Relaxed surfaces of HfZrN2 (R-3m)

Miller indices refer to the conventional cell with roughly a = 3.2 Å, c = 15.8 Å. A slab's termination, or an adsorbate's site, needn't be the most stable one. Unless it was free, the lattice is the bulk crystal's, which may come from another functional.

A (10-14) slab (6 Hf, 12 N and 6 Zr atoms), relaxed in r2SCAN:
24
Lattice="3.2163 0 0 0 6.459 0 0 0 26.464" pbc="T T F"
N 0 3.29 7.442
N 0 6.43 7.513
Zr 1.608 1.642 7.673
Hf 1.608 4.847 7.651
N 1.608 4.889 9.741
Hf 0 0.007 9.844
N 1.608 1.567 9.836
Zr 0 3.221 9.84
Zr 1.608 4.827 12.04
N 0 0.029 12.118
Hf 1.608 1.6 12.061
N 0 3.168 12.172
N 1.608 1.636 14.292
N 1.608 4.776 14.346
Hf 0 3.204 14.403
Zr 0 6.437 14.424
Zr 1.608 1.583 16.624
N 0 3.237 16.628
Hf 1.608 4.798 16.62
N 0 6.374 16.723
Zr 0 3.163 18.791
Hf 0 6.417 18.813
N 1.608 1.514 19.022
N 1.608 4.834 18.951

A (10-14) slab with Hf2N4 beyond the crystal's formula (10 Hf, 20 N and 8 Zr atoms), relaxed in r2SCAN:
38
Lattice="6.4325 0 0 3.2163 6.459 0 0 0 24.1851" pbc="T T F"
N 0.126 0.133 7.628
N 3.09 0.133 7.628
Hf 4.824 1.485 7.607
N 3.367 3.097 7.572
N 6.282 3.097 7.572
Zr 4.824 4.766 7.611
Hf 1.608 1.735 7.66
N 4.824 1.553 9.734
N 1.608 1.574 9.756
Zr 3.174 3.271 9.797
Zr 6.475 3.271 9.797
N 4.824 4.887 9.771
Hf 3.193 6.41 9.762
Hf 6.455 6.41 9.762
N 8.041 4.891 9.897
Zr 1.608 1.69 12.043
N 3.231 6.433 12.045
N 6.417 6.433 12.045
Zr 4.824 1.566 12.142
N 3.231 3.282 12.14
N 6.417 3.282 12.14
Hf 4.824 4.857 12.093
Hf 8.041 4.857 12.093
N 8.041 4.824 14.288
N 4.824 1.682 14.429
Hf 3.193 3.305 14.423
Hf 6.455 3.305 14.423
N 4.824 4.828 14.414
Zr 6.475 6.444 14.388
Zr 9.606 6.444 14.388
N 1.608 1.703 14.451
Hf 4.824 1.521 16.525
N 0.15 0.159 16.613
N 3.066 0.159 16.613
Hf 1.608 1.771 16.578
N 3.342 3.123 16.557
N 6.307 3.123 16.557
Zr 4.824 4.949 16.574

A (10-14) slab with HfZr beyond the crystal's formula (10 Hf, 18 N and 10 Zr atoms), relaxed in r2SCAN:
38
Lattice="6.4325 0 0 3.2163 6.459 0 0 0 24.1851" pbc="T T F"
N 3.216 3.164 7.38
N 3.216 0.045 7.522
N 6.433 0.054 7.502
Hf 1.671 1.571 7.644
Hf 4.762 1.571 7.644
Zr 4.75 4.855 7.631
Zr 8.115 4.855 7.631
N 1.616 1.551 9.793
N 4.816 1.551 9.793
Zr 3.216 3.241 9.788
Zr 6.433 3.232 9.818
Hf 6.433 6.438 9.815
Hf 3.216 6.452 9.81
N 4.828 4.896 9.862
N 8.037 4.896 9.862
Zr 1.605 1.628 12.093
Zr 4.827 1.628 12.093
N 3.216 3.285 12.126
N 6.433 3.291 12.126
Hf 4.824 4.857 12.093
Hf 8.041 4.857 12.093
N 3.216 6.424 12.059
N 6.433 6.43 12.059
N 4.821 4.819 14.323
N 8.044 4.819 14.323
Zr 3.216 0.015 14.397
Zr 6.433 0.024 14.367
N 1.616 1.705 14.392
N 4.816 1.705 14.392
Hf 3.216 3.277 14.37
Hf 6.433 3.263 14.375
Hf 1.671 1.685 16.541
Hf 4.762 1.685 16.541
Zr 4.899 4.86 16.554
Zr 7.966 4.86 16.554
N 3.216 3.211 16.663
N 6.433 3.202 16.683
N 3.216 0.092 16.805

A (10-14) slab with H added as an adsorbate (1 H, 8 Hf, 16 N and 8 Zr atoms), relaxed in r2SCAN with the first 16 atoms held:
33
Lattice="6.4325 0 0 0 6.459 0 0 0 21.9062" pbc="T T F"
N 0 3.335 6.175
N 3.216 3.335 6.175
N 0 6.447 6.294
N 3.216 6.447 6.294
Zr 1.608 1.694 6.409
Zr 4.824 1.694 6.409
Hf 1.608 4.858 6.38
Hf 4.824 4.858 6.38
N 1.608 4.917 8.476
N 4.824 4.917 8.476
Hf 0 0.032 8.592
Hf 3.216 0.032 8.592
N 1.608 1.564 8.598
N 4.824 1.564 8.598
Zr 0 3.218 8.555
Zr 3.216 3.218 8.555
N 0 0.043 10.825
N 3.217 0.032 10.842
Hf 1.583 1.599 10.824
Hf 4.85 1.599 10.824
Zr 1.577 4.832 10.833
Zr 4.856 4.832 10.833
N 0 3.153 10.905
N 3.217 3.158 10.935
Hf 3.217 3.208 13.036
Zr 0.001 6.388 13.018
Zr 3.217 6.395 12.996
N 1.629 1.615 13.08
N 4.805 1.615 13.079
N 1.619 4.753 13.171
N 4.815 4.753 13.171
Hf 0.001 3.214 13.263
H 0.001 3.068 15.151

A (10-14) slab with H added as an adsorbate (1 H, 8 Hf, 16 N and 8 Zr atoms), relaxed in r2SCAN with the first 16 atoms held:
33
Lattice="6.4325 0 0 0 6.459 0 0 0 21.9062" pbc="T T F"
N 0 3.335 6.175
N 3.216 3.335 6.175
N 0 6.447 6.294
N 3.216 6.447 6.294
Zr 1.608 1.694 6.409
Zr 4.824 1.694 6.409
Hf 1.608 4.858 6.38
Hf 4.824 4.858 6.38
N 1.608 4.917 8.476
N 4.824 4.917 8.476
Hf 0 0.032 8.592
Hf 3.216 0.032 8.592
N 1.608 1.564 8.598
N 4.824 1.564 8.598
Zr 0 3.218 8.555
Zr 3.216 3.218 8.555
N 0 0.031 10.84
N 3.216 0.042 10.826
Hf 1.597 1.555 10.821
Hf 4.836 1.555 10.821
Zr 1.604 4.861 10.828
Zr 4.829 4.861 10.828
N 0 3.155 10.938
N 3.216 3.151 10.928
Hf 0 3.208 13.041
Hf 3.216 3.209 13.011
Zr 3.216 6.385 13.02
N 1.616 1.636 13.081
N 4.816 1.636 13.081
N 1.605 4.74 13.167
N 4.827 4.74 13.167
Zr 0 6.394 13.221
H 6.431 0.086 15.137
